Relaxed crystal structures

Sb2TeSe2 (R3m), relaxed in r2SCAN:
{"group": "R3m", "cell": {"a": 4.135, "c": 30.572}, "sites": [["Sb", "3a", 0, 0, 0.394], ["Sb", "3a", 0, 0, 0.6067], ["Se", "3a", 0, 0, -0.0001], ["Se", "3a", 0, 0, 0.2245], ["Te", "3a", 0, 0, 0.785]]}

Bi2TeSe2 (R3m), relaxed in r2SCAN:
{"group": "R3m", "cell": {"a": 4.245, "c": 30.976}, "sites": [["Bi", "3a", 0, 0, 0.395], ["Bi", "3a", 0, 0, 0.6054], ["Se", "3a", 0, 0, -0.0004], ["Se", "3a", 0, 0, 0.2234], ["Te", "3a", 0, 0, 0.7859]]}

Lu2O2Te (P-3m1), relaxed in r2SCAN:
{"group": "P-3m1", "cell": {"a": 3.818, "c": 7.063}, "sites": [["Lu", "2d", "1/3", "2/3", 0.306], ["O", "2d", "1/3", "2/3", 0.6193], ["Te", "1a", 0, 0, 0]]}

La2O2Te (I4/mmm), relaxed in r2SCANh:
{"group": "I4/mmm", "cell": {"a": 4.128, "c": 13.152}, "sites": [["La", "4e", 0, 0, 0.3406], ["O", "4d", 0, 0.5, 0.25], ["Te", "2a", 0, 0, 0]]}

Bi2TeS2 (R-3m), relaxed in r2SCAN:
{"group": "R-3m", "cell": {"a": 4.155, "c": 60.531}, "sites": [["Bi", "6c", 0, 0, 0.0595], ["Bi", "6c", 0, 0, 0.4526], ["S", "6c", 0, 0, 0.2442], ["S", "6c", 0, 0, 0.1415], ["Te", "6c", 0, 0, 0.3625]]}

Pb2TeF2 (I4/mmm), relaxed in r2SCANh:
{"group": "I4/mmm", "cell": {"a": 4.12, "c": 13.313}, "sites": [["Pb", "4e", 0, 0, 0.361], ["F", "4d", 0, 0.5, 0.25], ["Te", "2a", 0, 0, 0]]}

Hf2N2Te (P63/mmc), no spin, relaxed in r2SCAN:
{"group": "P6_3/mmc", "cell": {"a": 3.67, "c": 13.983}, "sites": [["Hf", "4f", "1/3", "2/3", 0.091], ["N", "4f", "1/3", "2/3", 0.9374], ["Te", "2b", 0, 0, 0.25]]}

Ca2H2Te (P-3m1), relaxed in r2SCANh:
{"group": "P-3m1", "cell": {"a": 4.227, "c": 6.889}, "sites": [["Ca", "2d", "1/3", "2/3", 0.2791], ["H", "2d", "1/3", "2/3", 0.6105], ["Te", "1a", 0, 0, 0]]}

Ca2H2Te (I4/mmm), relaxed in r2SCAN:
{"group": "I4/mmm", "cell": {"a": 3.956, "c": 12.107}, "sites": [["Ca", "4e", 0, 0, 0.3501], ["H", "4d", 0, 0.5, 0.25], ["Te", "2a", 0, 0, 0]]}
